Relaxed structures from a DFT study of Se on Si's site at the coherent twin boundary on (111) in SiC (F-43m)

They can include metastable forms and reference structures, such as a clean host or a free molecule. Learned potentials proposed many of the starting structures, and made any amorphous part.

A guest at one site (C168SeSi167), relaxed in r2SCAN:
336
Lattice="9.2414 -5.3355 0 0 10.671 0 0 0 35.2273" pbc="T T T"
Si 4.624 -2.669 -0.001
Si 7.687 -2.625 0.022
Si 3.126 -0.009 0.022
Si 7.672 2.633 0.022
Si 1.556 2.711 0.022
Si 4.619 2.666 -0.002
Si 0.001 5.338 -0.002
Si 6.117 5.327 0.022
Si 1.571 7.968 0.022
C 4.623 -2.669 1.884
C 7.703 -2.664 1.891
C 3.084 -0.003 1.891
C 6.162 0 1.883
C 1.54 2.671 1.891
C 4.62 2.667 1.884
C 7.698 2.667 1.891
C 0.001 5.338 1.884
C 3.081 5.335 1.883
C 6.159 5.332 1.891
C 1.545 8.002 1.891
C 0.001 0 1.958
Si 6.164 -3.559 2.514
Si 1.529 -0.882 2.515
Si 4.623 -0.892 2.52
Si 7.704 -0.887 2.52
Si 0.001 1.764 2.515
Si 3.079 1.777 2.514
Si 6.158 1.779 2.52
Si 1.539 4.449 2.52
Si 4.62 4.443 2.52
Si 7.714 4.453 2.515
Si 0.001 7.117 2.514
Si 3.085 7.114 2.52
C 6.163 -3.558 4.401
C 1.548 -0.894 4.409
C 4.624 -0.891 4.403
C 7.702 -0.887 4.403
C 0.001 1.787 4.409
C 3.08 1.778 4.401
C 6.159 1.777 4.403
C 1.541 4.449 4.403
C 4.619 4.445 4.403
C 7.695 4.442 4.409
C 0.001 7.116 4.401
C 3.084 7.113 4.403
Si 7.705 -4.448 5.029
Si 3.082 -1.779 5.032
Si 6.163 -1.78 5.03
Si 1.538 0.887 5.029
Si 4.62 0.888 5.03
Si 7.702 0.891 5.03
Si 0.001 3.558 5.032
Si 3.08 3.556 5.03
Si 6.161 3.556 5.032
Si 1.541 6.227 5.03
Si 4.623 6.224 5.03
Si 0.001 8.896 5.029
C 7.702 -4.446 6.916
C 3.084 -1.78 6.919
C 6.163 -1.779 6.916
C 1.541 0.889 6.916
C 4.621 0.888 6.916
C 7.702 0.89 6.916
C 0.001 3.56 6.919
C 3.08 3.556 6.916
C 6.159 3.555 6.919
C 1.541 6.226 6.916
C 4.622 6.224 6.916
C 0.001 8.892 6.916
Si 4.623 -2.669 7.549
Si 7.703 -2.668 7.548
Si 0.001 0 7.547
Si 3.081 -0.001 7.548
Si 6.162 0 7.547
Si 1.54 2.668 7.548
Si 4.62 2.667 7.549
Si 7.701 2.668 7.548
Si 0.001 5.337 7.549
Si 3.081 5.335 7.547
Si 6.162 5.335 7.548
Si 1.542 8.004 7.548
C 4.622 -2.668 9.44
C 7.702 -2.668 9.44
C 0.001 0 9.44
C 3.081 0 9.44
C 6.162 0 9.439
C 1.541 2.668 9.44
C 4.621 2.667 9.44
C 7.702 2.668 9.44
C 0.001 5.336 9.44
C 3.081 5.335 9.439
C 6.162 5.335 9.44
C 1.541 8.003 9.44
Si 7.702 -4.446 10.064
Si 3.082 -1.779 10.065
Si 6.162 -1.779 10.065
Si 1.541 0.889 10.064
Si 4.621 0.889 10.065
Si 7.702 0.89 10.065
Si 0.001 3.557 10.065
Si 3.081 3.557 10.065
Si 6.161 3.557 10.065
Si 1.541 6.225 10.065
Si 4.622 6.224 10.065
Si 0.001 8.893 10.064
C 7.702 -4.446 11.951
C 3.081 -1.779 11.951
C 6.162 -1.779 11.951
C 1.541 0.889 11.951
C 4.621 0.889 11.951
C 7.702 0.889 11.951
C 0.001 3.557 11.951
C 3.081 3.557 11.951
C 6.162 3.557 11.951
C 1.541 6.225 11.951
C 4.621 6.224 11.951
C 0.001 8.892 11.951
Si 6.162 -3.557 12.578
Si 1.541 -0.889 12.578
Si 4.622 -0.889 12.578
Si 7.702 -0.889 12.578
Si 0.001 1.778 12.578
Si 3.081 1.778 12.578
Si 6.162 1.778 12.578
Si 1.541 4.446 12.578
Si 4.621 4.446 12.578
Si 7.702 4.446 12.578
Si 0.001 7.114 12.578
Si 3.081 7.114 12.578
C 6.162 -3.557 14.465
C 1.541 -0.889 14.465
C 4.621 -0.889 14.465
C 7.702 -0.889 14.465
C 0.001 1.778 14.465
C 3.081 1.778 14.465
C 6.162 1.778 14.465
C 1.541 4.446 14.465
C 4.621 4.446 14.465
C 7.702 4.446 14.465
C 0.001 7.114 14.465
C 3.081 7.114 14.465
Si 4.621 -2.668 15.091
Si 7.702 -2.668 15.091
Si 0.001 0 15.091
Si 3.081 0 15.091
Si 6.162 0 15.091
Si 1.541 2.668 15.091
Si 4.621 2.668 15.091
Si 7.702 2.668 15.091
Si 0.001 5.335 15.091
Si 3.081 5.335 15.091
Si 6.162 5.335 15.091
Si 1.541 8.003 15.091
C 4.621 -2.668 16.978
C 7.702 -2.668 16.978
C 0.001 0 16.978
C 3.081 0 16.978
C 6.162 0 16.978
C 1.541 2.668 16.978
C 4.621 2.668 16.978
C 7.702 2.668 16.978
C 0.001 5.335 16.978
C 3.081 5.335 16.978
C 6.162 5.335 16.978
C 1.541 8.003 16.978
Si 7.702 -4.446 17.605
Si 3.081 -1.779 17.605
Si 6.162 -1.779 17.605
Si 1.541 0.889 17.605
Si 4.621 0.889 17.605
Si 7.702 0.889 17.605
Si 0.001 3.557 17.605
Si 3.081 3.557 17.605
Si 6.162 3.557 17.605
Si 1.541 6.225 17.605
Si 4.621 6.225 17.605
Si 0.001 8.892 17.605
C 7.702 -4.446 19.491
C 3.081 -1.779 19.491
C 6.162 -1.779 19.491
C 1.541 0.889 19.491
C 4.621 0.889 19.491
C 7.702 0.889 19.491
C 0.001 3.557 19.491
C 3.081 3.557 19.491
C 6.162 3.557 19.491
C 1.541 6.225 19.491
C 4.621 6.225 19.491
C 0.001 8.892 19.491
Si 6.162 -3.557 20.118
Si 1.541 -0.889 20.118
Si 4.621 -0.889 20.118
Si 7.702 -0.889 20.118
Si 0.001 1.778 20.118
Si 3.081 1.778 20.118
Si 6.162 1.778 20.118
Si 1.541 4.446 20.118
Si 4.621 4.446 20.118
Si 7.702 4.446 20.118
Si 0.001 7.114 20.118
Si 3.081 7.114 20.118
C 6.162 -3.557 22.005
C 1.541 -0.889 22.005
C 4.621 -0.889 22.005
C 7.702 -0.889 22.005
C 0.001 1.778 22.005
C 3.081 1.778 22.005
C 6.162 1.778 22.005
C 1.541 4.446 22.005
C 4.621 4.446 22.005
C 7.702 4.446 22.005
C 0.001 7.114 22.005
C 3.081 7.114 22.005
Si 4.621 -2.668 22.631
Si 7.702 -2.668 22.631
Si 0.001 0 22.631
Si 3.081 0 22.631
Si 6.162 0 22.631
Si 1.541 2.668 22.631
Si 4.621 2.668 22.631
Si 7.702 2.667 22.631
Si 0.001 5.335 22.631
Si 3.081 5.335 22.631
Si 6.162 5.336 22.631
Si 1.541 8.003 22.631
C 4.621 -2.668 24.517
C 7.702 -2.668 24.517
C 0.001 0 24.517
C 3.081 0 24.517
C 6.162 0 24.517
C 1.541 2.667 24.517
C 4.622 2.668 24.517
C 7.702 2.667 24.517
C 0.001 5.335 24.517
C 3.081 5.335 24.517
C 6.162 5.336 24.517
C 1.541 8.003 24.517
Si 7.702 -4.447 25.149
Si 3.081 -1.778 25.148
Si 6.161 -1.778 25.149
Si 1.541 0.889 25.149
Si 4.622 0.889 25.149
Si 7.702 0.889 25.149
Si 0.001 3.556 25.148
Si 3.081 3.557 25.149
Si 6.162 3.557 25.148
Si 1.541 6.224 25.149
Si 4.621 6.225 25.149
Si 0.001 8.893 25.149
C 7.702 -4.447 27.041
C 3.08 -1.778 27.039
C 6.161 -1.778 27.041
C 1.541 0.889 27.041
C 4.622 0.89 27.041
C 7.702 0.888 27.041
C 0.001 3.555 27.039
C 3.082 3.557 27.041
C 6.163 3.558 27.039
C 1.541 6.224 27.041
C 4.621 6.225 27.041
C 0.001 8.893 27.041
Si 4.619 -2.667 27.664
Si 7.701 -2.668 27.665
Si 0.001 0 27.667
Si 3.082 0.001 27.665
Si 6.162 0 27.667
Si 1.542 2.668 27.665
Si 4.624 2.669 27.664
Si 7.702 2.667 27.665
Si 0.001 5.333 27.664
Si 3.081 5.335 27.667
Si 6.161 5.336 27.665
Si 1.541 8.002 27.665
C 4.617 -2.665 29.549
C 4.626 2.67 29.549
C 0.001 5.33 29.549
C 7.699 -2.668 29.551
C 0.001 0 29.557
C 3.083 0.002 29.551
C 6.162 0 29.556
C 1.543 2.668 29.551
C 7.703 2.665 29.551
C 3.081 5.335 29.556
C 6.16 5.337 29.551
C 1.54 8.001 29.551
Si 6.155 -3.553 30.173
Si 1.546 -0.892 30.176
Si 4.62 -0.889 30.182
Si 7.702 -0.891 30.182
Si 0.001 1.785 30.176
Si 3.088 1.782 30.173
Si 6.163 1.779 30.182
Si 1.541 4.444 30.182
Si 4.623 4.447 30.182
Si 7.697 4.443 30.176
Si 0.001 7.106 30.173
Si 3.08 7.115 30.182
C 6.151 -3.551 32.055
C 1.553 -0.896 32.064
C 4.621 -0.888 32.072
C 7.701 -0.89 32.072
C 0.001 1.792 32.064
C 3.091 1.784 32.055
C 6.163 1.778 32.072
C 1.542 4.445 32.072
C 4.622 4.447 32.072
C 7.69 4.439 32.064
C 0.001 7.102 32.055
C 3.08 7.113 32.072
Si 7.698 -4.444 32.66
Si 3.086 -1.781 32.697
Si 6.16 -1.777 32.696
Si 1.545 0.892 32.66
Si 4.624 0.889 32.696
Si 7.701 0.887 32.696
Si 0.001 3.562 32.697
Si 3.083 3.559 32.696
Si 6.157 3.554 32.697
Si 1.542 6.223 32.696
Si 4.619 6.225 32.696
Si 0.001 8.887 32.66
C 7.562 -4.366 34.563
C 3.078 -1.777 34.594
C 6.153 -1.771 34.587
C 4.632 0.893 34.587
C 7.7 0.878 34.587
C 1.681 0.97 34.563
C 0.001 3.553 34.594
C 3.09 3.565 34.587
C 6.165 3.559 34.594
C 1.543 6.213 34.587
C 4.61 6.228 34.587
C 0.001 8.731 34.563
Se 0.001 0 34.735
Si 6.161 0 35.22
Si 3.081 5.335 35.22
